Relaxed structures from a DFT study of the intrinsic stacking fault on (111) in a random fcc Al0.917Li0.083 alloy

They can include metastable forms and reference structures, such as a clean host or a free molecule. Learned potentials proposed many of the starting structures, and made any amorphous part.

The alloy (Al66Li6), relaxed in r2SCAN:
72
Lattice="8.481 -4.8965 0 0 9.793 0 -1.4135 0.8161 13.897" pbc="T T T"
Li 4.235 -0.825 1.139
Al 1.421 -0.813 1.157
Al 7.073 -0.807 1.169
Al 0.009 1.634 1.171
Al 2.827 1.615 1.164
Al 5.667 1.639 1.164
Al 1.416 4.07 1.158
Al 4.246 4.061 1.164
Al 7.073 4.079 1.165
Al 0.008 6.533 1.158
Al 2.827 6.499 1.171
Al 5.655 6.515 1.153
Al 7.048 -2.443 3.469
Al 0.011 0.001 3.477
Al 2.843 0.002 3.483
Al 5.637 -0.003 3.476
Al 1.423 2.455 3.492
Al 4.24 2.454 3.484
Al 7.074 2.45 3.482
Al -0.007 4.905 3.481
Al 2.828 4.892 3.494
Al 5.657 4.897 3.487
Li 4.244 7.339 3.461
Al 1.43 7.35 3.468
Al 7.077 -4.079 5.796
Al 2.838 -1.635 5.78
Al 5.643 -1.632 5.774
Al 1.422 0.825 5.788
Al 4.237 0.84 5.806
Al 7.052 0.821 5.794
Al 0.002 3.262 5.789
Li 2.833 3.27 5.802
Al 5.652 3.266 5.798
Al 1.416 5.707 5.799
Al 4.239 5.72 5.778
Al 0.01 8.156 5.786
Al 5.652 -3.259 8.099
Al 1.416 -0.813 8.099
Al 4.239 -0.802 8.103
Al 7.054 -0.807 8.09
Al 0.011 1.638 8.116
Al 2.823 1.65 8.101
Li 5.644 1.646 8.093
Al 1.414 4.075 8.105
Al 4.236 4.08 8.09
Al 7.069 4.076 8.099
Al -0.015 6.526 8.1
Al 2.826 6.531 8.103
Al 4.237 -2.434 10.424
Al 7.077 -2.445 10.409
Al -0.002 0.001 10.41
Al 2.83 0.017 10.411
Al 5.65 0.01 10.406
Li 1.42 2.441 10.432
Al 4.237 2.445 10.411
Al 7.057 2.439 10.399
Al 0.004 4.882 10.409
Al 2.826 4.895 10.411
Al 5.652 4.896 10.402
Al 1.41 7.344 10.413
Al 7.065 -4.079 12.725
Al 5.649 -1.613 12.729
Al 1.399 0.799 12.718
Li 4.237 0.818 12.734
Al 7.065 0.809 12.723
Al 0.005 3.256 12.724
Al 2.844 3.251 12.729
Al 5.655 3.272 12.725
Al 1.415 5.7 12.731
Al 4.236 5.72 12.727
Al -0.021 8.145 12.721
Al 2.809 8.146 12.723

The alloy (Al66Li6), relaxed in r2SCAN:
72
Lattice="8.481 -4.8965 0 0 9.793 0 0 -1.6322 13.8906" pbc="T T T"
Al 7.078 -4.072 1.145
Al 2.825 -1.627 1.14
Al 4.248 0.831 1.142
Al 0.005 3.261 1.139
Al 5.648 3.281 1.144
Al 1.401 5.716 1.143
Al 4.228 5.725 1.143
Li 5.657 -1.637 1.176
Al 1.427 0.816 1.152
Al 7.058 0.826 1.155
Al 2.832 3.269 1.157
Al 8.478 3.27 1.154
Al 4.233 -2.451 3.48
Al 7.079 -2.457 3.475
Al 0.003 0.007 3.481
Al 2.832 0.001 3.474
Al 5.656 -0.014 3.482
Al 8.475 -0.002 3.471
Al 7.052 2.445 3.479
Al 1.424 2.457 3.484
Al 4.253 2.451 3.475
Al 2.817 4.91 3.48
Li 5.656 4.909 3.457
Al 1.397 7.351 3.478
Al 7.057 -4.081 5.775
Al 2.828 -1.622 5.791
Al 5.651 -1.623 5.812
Al 8.479 -1.63 5.797
Al 1.42 0.816 5.793
Li 4.248 0.812 5.786
Al 7.061 0.809 5.795
Al 2.837 3.258 5.796
Al 5.65 3.272 5.78
Al 1.409 5.714 5.793
Al 4.248 5.71 5.778
Al -0.001 8.164 5.795
Al 5.655 -3.255 8.095
Al 8.47 -3.258 8.095
Al 1.42 -0.81 8.109
Al 4.236 -0.807 8.104
Li 7.064 -0.808 8.097
Al 2.828 1.624 8.107
Al 5.655 1.618 8.098
Al 1.406 4.08 8.102
Al 4.242 4.072 8.099
Al 7.069 4.077 8.099
Al 0.004 6.521 8.105
Al 2.831 6.53 8.099
Al 4.243 -2.44 10.409
Al 7.064 -2.444 10.408
Al 0.007 -0.002 10.414
Li 2.828 -0.013 10.415
Al 5.657 -0.014 10.414
Al 8.476 -0.013 10.403
Al 1.419 2.438 10.411
Al 4.241 2.436 10.412
Al 7.068 2.44 10.409
Al 2.832 4.894 10.416
Al 5.653 4.896 10.409
Al 1.416 7.347 10.413
Al 7.058 -4.078 12.718
Al 2.843 -1.635 12.723
Li 5.648 -1.635 12.727
Al 8.462 -1.635 12.727
Al 1.418 0.81 12.715
Al 4.244 0.806 12.713
Al 7.065 0.808 12.726
Al 2.826 3.258 12.722
Al 5.654 3.266 12.713
Al 1.406 5.707 12.71
Al 4.256 5.707 12.724
Al 0.002 8.161 12.723

The alloy (Al66Li6), relaxed in r2SCAN:
72
Lattice="8.481 -4.8965 0 0 9.793 0 1.4135 0.8161 13.888" pbc="T T T"
Al 8.455 -1.628 1.14
Al 1.414 0.819 1.141
Al 4.247 0.823 1.146
Al 7.059 0.821 1.146
Al 2.829 3.268 1.147
Al 5.648 3.266 1.138
Al 8.476 3.267 1.144
Al 1.415 5.715 1.142
Al 4.252 5.718 1.147
Al 7.053 5.716 1.146
Al 2.857 8.167 1.142
Li 5.658 -1.63 1.154
Al 8.484 -3.262 3.454
Al 4.246 -0.797 3.453
Al 7.063 -0.79 3.464
Al 2.835 1.644 3.462
Al 8.472 1.642 3.452
Al 5.655 1.664 3.473
Al 1.402 4.084 3.461
Al 4.229 4.096 3.465
Al 7.077 4.098 3.468
Al 2.82 6.527 3.459
Li 5.651 6.532 3.48
Al 1.421 8.978 3.461
Al 5.65 -1.642 5.787
Al 8.473 -1.631 5.78
Al 1.437 0.827 5.798
Al 4.247 0.82 5.783
Al 7.043 0.821 5.793
Al 2.822 3.268 5.791
Li 5.66 3.276 5.784
Al 8.491 3.275 5.794
Al 1.399 5.721 5.793
Al 4.231 5.695 5.796
Al 7.078 5.713 5.784
Al 2.833 8.159 5.778
Al 8.48 -3.265 8.097
Al 4.242 -0.817 8.104
Al 7.062 -0.817 8.096
Al 2.838 1.639 8.113
Al 5.652 1.636 8.108
Li 8.473 1.636 8.082
Al 1.405 4.087 8.108
Al 4.249 4.064 8.108
Al 7.068 4.061 8.099
Al 2.818 6.527 8.099
Al 5.656 6.514 8.101
Al 1.42 8.971 8.105
Al 7.068 -2.455 10.401
Al 2.829 0.007 10.412
Al 5.656 0.003 10.414
Al 8.477 0.006 10.409
Al 1.419 2.445 10.416
Li 4.242 2.434 10.432
Al 7.071 2.426 10.414
Al 2.838 4.89 10.412
Al 5.654 4.876 10.409
Al 8.481 4.883 10.403
Al 1.409 7.335 10.403
Al 4.247 7.341 10.412
Al 5.665 -1.638 12.721
Al 8.472 -1.632 12.714
Al 1.405 0.813 12.723
Al 4.247 0.81 12.725
Li 7.061 0.809 12.718
Al 5.658 3.244 12.713
Al 8.479 3.246 12.721
Al 2.833 3.26 12.721
Al 1.406 5.706 12.725
Al 4.25 5.707 12.723
Al 7.065 5.701 12.714
Al 2.825 8.161 12.718

The alloy (Al66Li6), relaxed in r2SCAN:
72
Lattice="8.481 -4.8965 0 0 9.793 0 -1.4135 0.8161 13.9016" pbc="T T T"
Al 2.848 -1.629 1.134
Li 5.654 -1.637 1.136
Al 1.415 0.816 1.144
Al 4.252 0.807 1.142
Al 7.055 0.81 1.144
Al -0.018 3.26 1.139
Al 2.836 3.263 1.141
Al 5.65 3.262 1.137
Al 1.414 5.711 1.141
Al 4.251 5.717 1.142
Al 7.057 5.714 1.142
Al -0.01 8.159 1.145
Al 1.413 -0.812 3.448
Al -0.014 1.644 3.448
Al -0.008 6.533 3.448
Al 2.844 6.548 3.446
Li 5.657 -3.252 3.455
Al 4.245 -0.805 3.453
Al 7.062 -0.807 3.452
Al 2.847 1.644 3.461
Al 5.652 1.65 3.468
Al 1.422 4.083 3.455
Al 4.247 4.091 3.464
Al 7.059 4.093 3.461
Al 4.239 -2.428 5.76
Al 7.073 -2.445 5.764
Al 0 0.001 5.77
Al 2.83 0.023 5.776
Al 5.672 0.012 5.774
Al 1.418 2.444 5.764
Al 7.084 2.448 5.767
Li 4.239 2.46 5.791
Al 0.015 4.894 5.772
Al 2.828 4.91 5.771
Al 5.645 4.903 5.772
Al 1.414 7.353 5.768
Al 1.421 -0.808 8.112
Al 4.258 -0.81 8.083
Al 7.055 -0.817 8.099
Al -0.011 1.633 8.103
Al 2.814 1.645 8.106
Li 5.662 1.634 8.094
Al 1.393 4.093 8.107
Al 4.229 4.075 8.105
Al 7.067 4.066 8.094
Al 0.001 6.54 8.106
Al 2.828 6.536 8.092
Al 5.65 6.521 8.102
Al 7.068 -2.457 10.423
Al -0.003 0.001 10.42
Al 2.832 0.002 10.419
Al 5.654 -0.003 10.415
Li 1.408 2.439 10.416
Al 4.24 2.423 10.42
Al 7.063 2.435 10.411
Al -0.003 4.893 10.417
Al 2.814 4.874 10.41
Al 5.65 4.875 10.406
Al 1.421 7.342 10.425
Al 4.24 7.334 10.407
Al 2.839 -1.64 12.728
Al 5.646 -1.638 12.727
Al 1.42 0.811 12.724
Li 4.234 0.804 12.729
Al 7.055 0.81 12.731
Al 2.829 3.238 12.716
Al 5.649 3.244 12.728
Al 0.002 3.261 12.726
Al 1.422 5.703 12.728
Al 4.239 5.696 12.717
Al 7.058 5.71 12.732
Al 0 8.163 12.729

The alloy (Al66Li6), relaxed in r2SCAN:
72
Lattice="8.481 -4.8965 0 0 9.793 0 0 -1.6322 13.8886" pbc="T T T"
Al 7.059 -4.079 1.142
Al 2.853 -1.628 1.144
Li 5.655 -1.634 1.149
Al 8.458 -1.631 1.142
Al 7.049 0.81 1.148
Al 2.831 3.264 1.147
Al 5.65 3.26 1.143
Al 8.476 3.263 1.144
Al 1.411 5.712 1.14
Al 1.419 0.823 1.161
Al 4.252 0.809 1.154
Al 4.25 5.712 1.151
Al 8.472 1.634 3.45
Li 5.66 -3.259 3.452
Al 8.47 -3.254 3.457
Al 1.421 -0.818 3.457
Al 4.257 -0.814 3.461
Al 7.053 -0.813 3.457
Al 2.848 1.64 3.472
Al 5.65 1.653 3.472
Al 1.408 4.08 3.463
Al 4.244 4.091 3.467
Al 7.062 4.095 3.457
Al 2.841 6.537 3.454
Al 4.248 -2.444 5.758
Al 7.062 -2.438 5.762
Al 0.008 0.008 5.768
Al 2.84 0.005 5.753
Al 5.653 0.022 5.789
Al 8.464 0.009 5.767
Al 1.429 2.446 5.772
Li 4.248 2.455 5.792
Al 7.069 2.457 5.771
Al 2.825 4.893 5.764
Al 5.654 4.913 5.754
Al 1.41 7.341 5.774
Al 7.067 -4.057 8.085
Al 2.818 -1.649 8.079
Al 5.641 -1.625 8.086
Al 8.476 -1.619 8.082
Al 1.414 0.816 8.085
Al 4.241 0.809 8.087
Li 7.065 0.827 8.09
Al 2.83 3.259 8.077
Al 5.672 3.282 8.067
Al 1.408 5.7 8.083
Al 4.237 5.711 8.08
Al 0.004 8.172 8.084
Al 4.222 -2.466 10.415
Al 7.058 -2.445 10.414
Al 0 0.01 10.418
Li 2.823 -0.011 10.406
Al 5.651 0.002 10.41
Al 1.414 2.434 10.406
Al 4.252 2.435 10.406
Al 7.084 2.455 10.403
Al 0.004 4.892 10.412
Al 2.831 4.873 10.412
Al 5.654 4.892 10.395
Al 1.415 7.332 10.408
Al 7.062 -4.084 12.73
Al 2.832 -1.638 12.725
Li 5.643 -1.639 12.708
Al 8.459 -1.64 12.725
Al 1.42 0.809 12.723
Al 4.239 0.795 12.712
Al 7.064 0.801 12.733
Al 2.833 3.249 12.722
Al 5.654 3.25 12.712
Al 1.409 5.71 12.726
Al 4.244 5.7 12.726
Al 0 8.156 12.721

The alloy (Al66Li6), relaxed in r2SCAN:
72
Lattice="8.481 -4.8965 0 0 9.793 0 1.4135 0.8161 13.8932" pbc="T T T"
Li 5.653 -1.643 1.131
Al 8.452 -1.636 1.135
Al 4.252 0.806 1.14
Al 2.826 3.254 1.147
Al 5.656 3.254 1.143
Al 8.486 3.258 1.141
Al 1.409 5.708 1.147
Al 7.068 5.708 1.142
Al 2.855 8.154 1.136
Al 1.423 0.819 1.162
Al 7.052 0.805 1.152
Al 4.247 5.701 1.161
Al 8.469 -3.255 3.451
Al 4.254 -0.816 3.458
Al 7.053 -0.815 3.457
Al 2.842 1.639 3.466
Al 5.654 1.648 3.475
Al 8.474 1.633 3.458
Al 1.404 4.079 3.457
Al 4.245 4.083 3.469
Al 7.068 4.092 3.46
Al 2.842 6.532 3.454
Li 5.66 6.532 3.459
Al 1.423 8.975 3.454
Al 7.061 -2.444 5.761
Al 2.837 0.011 5.762
Al 5.65 0.022 5.793
Al 8.464 0.004 5.775
Al 1.419 2.443 5.765
Li 4.246 2.457 5.777
Al 7.063 2.455 5.78
Al 2.825 4.892 5.77
Al 5.652 4.91 5.758
Al 8.487 4.903 5.769
Al 1.414 7.343 5.772
Al 4.251 7.347 5.76
Al 5.662 -1.616 8.084
Al 8.473 -1.626 8.077
Al 1.422 0.826 8.086
Al 4.236 0.834 8.091
Li 7.061 0.829 8.088
Al 2.821 3.261 8.076
Al 5.647 3.267 8.072
Al 8.481 3.263 8.084
Al 1.403 5.72 8.084
Al 4.237 5.717 8.071
Al 7.064 5.715 8.077
Al 2.831 8.176 8.076
Al 8.48 -3.282 10.396
Al 4.252 -0.801 10.4
Al 7.083 -0.835 10.385
Li 2.818 1.633 10.4
Al 5.647 1.628 10.396
Al 8.488 1.637 10.39
Al 1.426 4.084 10.394
Al 4.221 4.091 10.394
Al 7.05 4.068 10.39
Al 2.832 6.547 10.391
Al 5.654 6.525 10.397
Al 1.409 8.992 10.395
Al 5.662 -1.659 12.718
Al 8.48 -1.655 12.717
Al 1.412 0.811 12.725
Al 4.244 0.82 12.719
Li 7.072 0.802 12.71
Al 5.642 3.242 12.711
Al 8.49 3.241 12.715
Al 2.819 3.266 12.724
Al 1.405 5.72 12.717
Al 4.241 5.711 12.732
Al 7.065 5.678 12.72
Al 2.835 8.164 12.72

The alloy (Al66Li6), relaxed in r2SCAN:
72
Lattice="8.481 -4.8965 0 0 9.793 0 -1.4135 0.8161 13.8906" pbc="T T T"
Li 1.416 8.972 1.134
Al 5.642 -3.251 1.166
Al 4.236 -0.799 1.168
Al 7.061 -0.817 1.154
Al -0.016 1.633 1.168
Al 2.824 1.637 1.171
Al 5.657 1.645 1.167
Al 1.407 4.068 1.159
Al 4.237 4.086 1.157
Al 7.064 4.094 1.155
Al 0 6.523 1.172
Al 2.814 6.524 1.166
Al 7.074 -2.456 3.488
Al 4.239 -2.447 3.488
Li 0.005 0.004 3.474
Al 2.824 -0.016 3.477
Al 5.66 -0.003 3.48
Al 1.408 2.433 3.478
Al 4.249 2.452 3.491
Al 7.079 2.463 3.475
Al 0.003 4.89 3.486
Al 2.826 4.895 3.479
Al 5.663 4.895 3.476
Al 1.416 7.355 3.483
Al 2.828 -1.632 5.792
Al 5.665 -1.639 5.789
Al 1.405 0.818 5.793
Al 4.24 0.811 5.786
Al 7.074 0.806 5.79
Li 0.011 3.257 5.787
Al 2.823 3.263 5.788
Al 5.668 3.262 5.798
Al 1.412 5.705 5.787
Al 4.248 5.708 5.792
Al 7.078 5.703 5.787
Al -0.002 8.166 5.793
Al 4.247 -0.821 8.102
Al 7.074 -0.821 8.095
Al -0.006 1.64 8.097
Al 2.824 1.629 8.102
Al 5.658 1.638 8.099
Al 1.405 4.078 8.092
Al 4.245 4.073 8.096
Li 7.062 4.087 8.105
Al 0 6.542 8.106
Al 2.829 6.526 8.102
Al 5.666 6.521 8.103
Al 1.405 8.981 8.106
Li 7.067 -2.457 10.415
Al 4.236 -2.441 10.421
Al -0.006 0.007 10.39
Al 2.826 -0.007 10.423
Al 5.654 -0.012 10.405
Al 1.404 2.452 10.41
Al 4.241 2.453 10.408
Al 7.066 2.451 10.404
Al -0.004 4.891 10.408
Al 2.825 4.899 10.406
Al 5.664 4.898 10.407
Al 1.419 7.354 10.427
Al 5.646 -1.641 12.726
Al 1.419 0.821 12.721
Al 4.233 0.832 12.721
Al 7.055 0.811 12.717
Al -0.003 3.26 12.727
Al 2.83 3.281 12.723
Al 5.659 3.269 12.731
Al 1.406 5.714 12.72
Al 4.251 5.724 12.723
Al 7.078 5.704 12.719
Al 0.002 8.147 12.727
Li 2.815 8.166 12.745

The alloy (Al66Li6), relaxed in r2SCAN:
72
Lattice="8.481 -4.8965 0 0 9.793 0 0 -1.6322 13.897" pbc="T T T"
Al 7.081 -4.095 1.141
Al 5.679 -1.647 1.134
Al 1.429 0.808 1.141
Al 4.235 0.811 1.149
Al 7.06 0.812 1.147
Al 0.008 3.257 1.147
Al 2.821 3.257 1.135
Al 5.652 3.259 1.14
Al 8.469 3.257 1.141
Al 1.403 5.712 1.136
Li 2.838 -1.632 1.166
Al 4.252 5.705 1.152
Al 7.077 -2.455 3.471
Al 4.262 -2.44 3.479
Al 0.003 -0.021 3.473
Al 2.849 0.004 3.485
Al 5.678 0.011 3.482
Al 1.418 2.439 3.479
Al 4.24 2.451 3.477
Al 7.061 2.451 3.477
Al 0.007 4.895 3.479
Al 2.813 4.91 3.474
Al 5.65 4.904 3.475
Li 1.414 7.349 3.469
Al 7.07 -4.08 5.791
Al 2.811 -1.626 5.791
Al 5.656 -1.63 5.789
Li 1.416 0.806 5.77
Al 4.241 0.818 5.792
Al 7.081 0.821 5.804
Al 0.011 3.253 5.793
Al 2.819 3.258 5.793
Al 5.655 3.266 5.801
Al 1.407 5.721 5.796
Al 4.23 5.723 5.778
Al 0.005 8.162 5.791
Al 5.653 -3.262 8.099
Al 1.4 -0.804 8.101
Al 4.237 -0.817 8.103
Al 7.077 -0.804 8.102
Al 0.004 1.629 8.098
Al 2.817 1.626 8.087
Al 5.657 1.628 8.104
Li 8.474 1.648 8.109
Al 1.413 4.097 8.112
Al 4.237 4.084 8.103
Al 7.071 4.084 8.112
Al 2.816 6.537 8.099
Li 8.473 -4.899 10.4
Al 4.237 -2.459 10.423
Al 7.071 -2.453 10.403
Al 2.816 -0.003 10.414
Al 5.653 -0.011 10.416
Al 1.415 2.445 10.413
Al 4.234 2.441 10.407
Al 7.067 2.451 10.405
Al 0.004 4.912 10.408
Al 2.832 4.906 10.428
Al 5.648 4.902 10.424
Al 1.395 7.36 10.396
Al 7.071 -4.083 12.708
Al 2.817 -1.645 12.719
Al 5.641 -1.644 12.735
Al 8.477 -1.622 12.721
Al 1.403 0.811 12.711
Al 4.234 0.807 12.725
Al 7.063 0.812 12.721
Al 2.832 3.284 12.733
Al 5.652 3.262 12.715
Al 8.476 3.267 12.718
Al 1.425 5.726 12.726
Li 4.244 5.707 12.741

The alloy (Al66Li6), relaxed in r2SCAN:
72
Lattice="8.481 -4.8965 0 0 9.793 0 1.4135 0.8161 13.8932" pbc="T T T"
Al 5.661 -1.644 1.128
Al 8.49 -1.637 1.141
Al 1.416 0.801 1.148
Al 7.074 0.817 1.141
Al 2.82 3.258 1.127
Al 5.658 3.257 1.148
Al 8.499 3.272 1.137
Al 4.244 5.71 1.147
Al 7.076 5.705 1.145
Al 4.233 0.788 1.152
Al 1.431 5.736 1.154
Li 2.837 8.157 1.157
Al 7.068 -0.817 3.45
Al 8.506 -3.265 3.471
Al 4.26 -0.836 3.463
Al 2.822 1.631 3.462
Al 5.647 1.626 3.461
Al 8.479 1.643 3.464
Al 1.416 4.088 3.458
Al 4.245 4.079 3.456
Al 7.083 4.061 3.467
Al 2.847 6.518 3.465
Al 5.686 6.514 3.461
Li 1.424 8.966 3.472
Al 5.657 -1.634 5.785
Al 8.482 -1.61 5.788
Al 1.42 0.82 5.785
Al 4.222 0.814 5.781
Al 7.049 0.821 5.791
Li 2.831 3.273 5.782
Al 5.643 3.276 5.787
Al 8.474 3.261 5.791
Al 1.404 5.703 5.788
Al 4.256 5.705 5.786
Al 7.087 5.722 5.792
Al 2.836 8.138 5.796
Al 8.482 -3.257 8.11
Al 4.222 -0.815 8.098
Al 7.065 -0.811 8.111
Al 2.814 1.646 8.091
Al 5.639 1.636 8.105
Al 8.48 1.645 8.097
Al 1.419 4.084 8.106
Al 4.228 4.078 8.096
Al 7.068 4.08 8.098
Al 2.826 6.538 8.104
Al 5.653 6.533 8.105
Li 1.405 8.989 8.094
Al 7.057 -2.44 10.423
Al 2.81 0.014 10.389
Al 5.647 -0.008 10.422
Al 8.485 -0.001 10.412
Li 1.403 2.448 10.404
Al 4.226 2.446 10.419
Al 7.069 2.447 10.41
Al 2.829 4.889 10.416
Al 5.645 4.895 10.413
Al 8.478 4.904 10.402
Al 1.418 7.362 10.406
Al 4.24 7.353 10.421
Li 5.648 -1.636 12.723
Al 8.476 -1.635 12.712
Al 1.4 0.824 12.707
Al 4.233 0.804 12.724
Al 7.057 0.805 12.727
Al 2.813 3.255 12.716
Al 5.651 3.255 12.728
Al 8.483 3.271 12.723
Al 1.42 5.72 12.724
Al 4.238 5.728 12.73
Al 7.057 5.718 12.722
Al 2.834 8.174 12.724

The alloy (Al66Li6), relaxed in r2SCAN:
72
Lattice="8.481 -4.8965 0 0 9.793 0 -1.4135 0.8161 13.8886" pbc="T T T"
Al 7.073 -4.079 1.15
Li 2.828 -1.633 1.143
Al 5.65 -1.641 1.141
Al 1.414 0.803 1.138
Al 4.224 0.796 1.149
Al -0.001 3.261 1.146
Al 2.818 3.263 1.132
Al 5.658 3.268 1.148
Al 0.014 8.174 1.144
Al 7.07 0.818 1.152
Al 1.424 5.733 1.151
Al 4.244 5.721 1.15
Al 7.082 4.076 3.448
Al 5.666 -3.272 3.468
Li 1.424 -0.81 3.473
Al 4.249 -0.825 3.455
Al 7.078 -0.829 3.459
Al 0.019 1.623 3.469
Al 2.83 1.625 3.456
Al 5.658 1.635 3.455
Al 1.416 4.071 3.458
Al 4.244 4.078 3.46
Al 0.018 6.544 3.456
Al 2.833 6.531 3.451
Al 4.245 -2.45 5.786
Al 7.073 -2.464 5.775
Al 0 0.004 5.771
Al 2.852 0.007 5.766
Al 5.672 -0.015 5.769
Li 1.425 2.446 5.775
Al 4.251 2.44 5.773
Al 7.069 2.443 5.769
Al 0.012 4.889 5.775
Al 2.818 4.901 5.763
Al 5.64 4.886 5.778
Al 1.416 7.354 5.767
Al 1.414 -0.802 8.095
Al 4.243 -0.814 8.101
Al 7.071 -0.821 8.104
Al 0.006 1.629 8.094
Al 2.846 1.631 8.102
Al 5.668 1.631 8.098
Al 1.413 4.08 8.096
Al 4.229 4.083 8.097
Li 7.059 4.088 8.091
Al -0.008 6.54 8.099
Al 2.807 6.541 8.096
Al 5.629 6.522 8.113
Li 7.058 -2.451 10.389
Al 4.226 -2.44 10.427
Al -0.019 0.012 10.392
Al 2.82 -0.004 10.423
Al 5.658 0 10.416
Al 1.403 2.44 10.428
Al 4.246 2.45 10.407
Al 7.068 2.467 10.414
Al -0.006 4.882 10.408
Al 2.816 4.894 10.413
Al 5.645 4.899 10.41
Al 1.407 7.355 10.418
Al 7.051 -4.066 12.709
Al 5.643 -1.63 12.714
Al 1.403 0.803 12.72
Al 4.226 0.808 12.727
Al 7.071 0.82 12.718
Al -0.018 3.251 12.708
Al 2.825 3.257 12.724
Al 5.657 3.273 12.731
Al 1.41 5.727 12.724
Al 4.231 5.725 12.724
Al 0.004 8.175 12.724
Li 2.82 8.158 12.729

The alloy (Al66Li6), relaxed in r2SCAN:
72
Lattice="8.481 -4.8965 0 0 9.793 0 0 -1.6322 13.9016" pbc="T T T"
Al 7.072 -4.078 1.145
Li 2.831 -1.635 1.145
Al 5.646 -1.639 1.14
Al 8.478 -1.641 1.14
Al 1.416 0.802 1.139
Al 4.228 0.799 1.147
Al 7.069 0.815 1.14
Al 2.827 3.263 1.137
Al 5.66 3.272 1.136
Al 1.426 5.726 1.142
Al 4.245 5.722 1.139
Al 0.012 8.169 1.138
Al 5.669 -3.272 3.466
Li 1.427 -0.817 3.454
Al 4.241 -0.83 3.455
Al 7.072 -0.828 3.455
Al 0.022 1.618 3.467
Al 2.828 1.624 3.459
Al 5.652 1.633 3.454
Al 1.416 4.077 3.457
Al 4.247 4.087 3.451
Al 7.088 4.075 3.455
Al 0.012 6.536 3.452
Al 2.836 6.533 3.456
Al 4.25 -2.453 5.776
Al 7.094 -2.448 5.773
Al 0.022 -0.012 5.763
Al 2.822 -0.003 5.764
Al 5.653 -0.008 5.758
Li 1.424 2.448 5.767
Al 7.081 2.445 5.772
Al 4.241 2.452 5.763
Al 0.005 4.897 5.766
Al 2.834 4.892 5.761
Al 5.675 4.889 5.777
Al 1.416 7.344 5.768
Al 7.078 -4.073 8.079
Al 2.814 -1.644 8.1
Al 5.648 -1.629 8.091
Al 1.409 0.834 8.077
Al 4.229 0.814 8.071
Al 7.057 0.821 8.077
Al 0 3.288 8.076
Al 2.832 3.274 8.08
Al 5.666 3.258 8.089
Li 8.475 3.258 8.089
Al 1.42 5.723 8.084
Al 4.249 5.712 8.081
Li 8.472 -4.889 10.392
Al 4.224 -2.437 10.423
Al 7.055 -2.442 10.412
Al 2.805 0.009 10.407
Al 5.646 0.004 10.415
Al 8.476 -0.014 10.411
Al 1.415 2.442 10.419
Al 4.239 2.449 10.413
Al 7.06 2.433 10.416
Al 2.821 4.894 10.419
Al 5.652 4.907 10.411
Al 1.394 7.335 10.409
Al 7.055 -4.08 12.719
Al 2.815 -1.631 12.73
Al 5.629 -1.638 12.737
Al 8.475 -1.638 12.728
Al 1.393 0.805 12.722
Al 4.238 0.819 12.735
Al 7.067 0.825 12.736
Al 2.824 3.282 12.735
Al 5.647 3.278 12.722
Al 8.466 3.275 12.715
Al 1.409 5.721 12.732
Li 4.229 5.716 12.728

The alloy (Al66Li6), relaxed in r2SCAN:
72
Lattice="8.481 -4.8965 0 0 9.793 0 1.4135 0.8161 13.888" pbc="T T T"
Al 5.643 -1.639 1.146
Al 8.476 -1.632 1.145
Al 1.405 0.814 1.147
Al 5.654 3.27 1.148
Al 8.481 3.274 1.147
Al 4.245 5.727 1.147
Li 2.823 8.158 1.139
Al 4.22 0.794 1.151
Al 7.065 0.816 1.151
Al 2.825 3.265 1.152
Al 1.423 5.737 1.153
Al 7.069 5.718 1.155
Al 8.496 -3.278 3.468
Al 4.24 -0.828 3.46
Al 7.067 -0.827 3.458
Al 2.829 1.623 3.456
Al 5.655 1.634 3.462
Al 8.49 1.636 3.456
Al 1.414 4.073 3.46
Al 4.247 4.087 3.458
Al 7.084 4.073 3.46
Al 2.832 6.537 3.467
Al 5.665 6.525 3.467
Li 1.423 8.979 3.463
Li 1.425 2.439 5.749
Al 7.085 -2.459 5.771
Al 2.823 -0.001 5.766
Al 5.654 -0.008 5.768
Al 8.481 -0.013 5.769
Al 7.078 2.447 5.778
Al 4.234 2.45 5.769
Al 2.827 4.89 5.765
Al 5.665 4.89 5.777
Al 8.499 4.882 5.767
Al 4.246 7.341 5.78
Al 1.411 7.351 5.771
Al 5.666 -1.642 8.079
Al 8.491 -1.647 8.073
Al 1.411 0.819 8.072
Al 4.241 0.814 8.077
Al 7.074 0.823 8.082
Al 2.816 3.258 8.068
Al 5.656 3.256 8.076
Li 8.482 3.273 8.098
Al 1.412 5.724 8.072
Al 4.241 5.714 8.084
Al 7.085 5.702 8.082
Al 2.831 8.165 8.084
Li 8.468 -3.264 10.397
Al 4.251 -0.818 10.393
Al 7.088 -0.817 10.385
Al 2.82 1.628 10.397
Al 5.652 1.626 10.402
Al 8.481 1.649 10.388
Al 1.413 4.087 10.39
Al 4.219 4.065 10.383
Al 7.053 4.078 10.386
Al 2.83 6.536 10.4
Al 5.649 6.52 10.397
Al 1.421 9 10.387
Li 5.653 -1.628 12.701
Al 8.474 -1.614 12.716
Al 1.385 0.831 12.708
Al 4.221 0.821 12.728
Al 7.072 0.821 12.722
Al 2.812 3.263 12.719
Al 5.649 3.259 12.72
Al 8.477 3.277 12.728
Al 1.416 5.724 12.72
Al 4.237 5.711 12.727
Al 7.048 5.714 12.712
Al 2.807 8.178 12.717
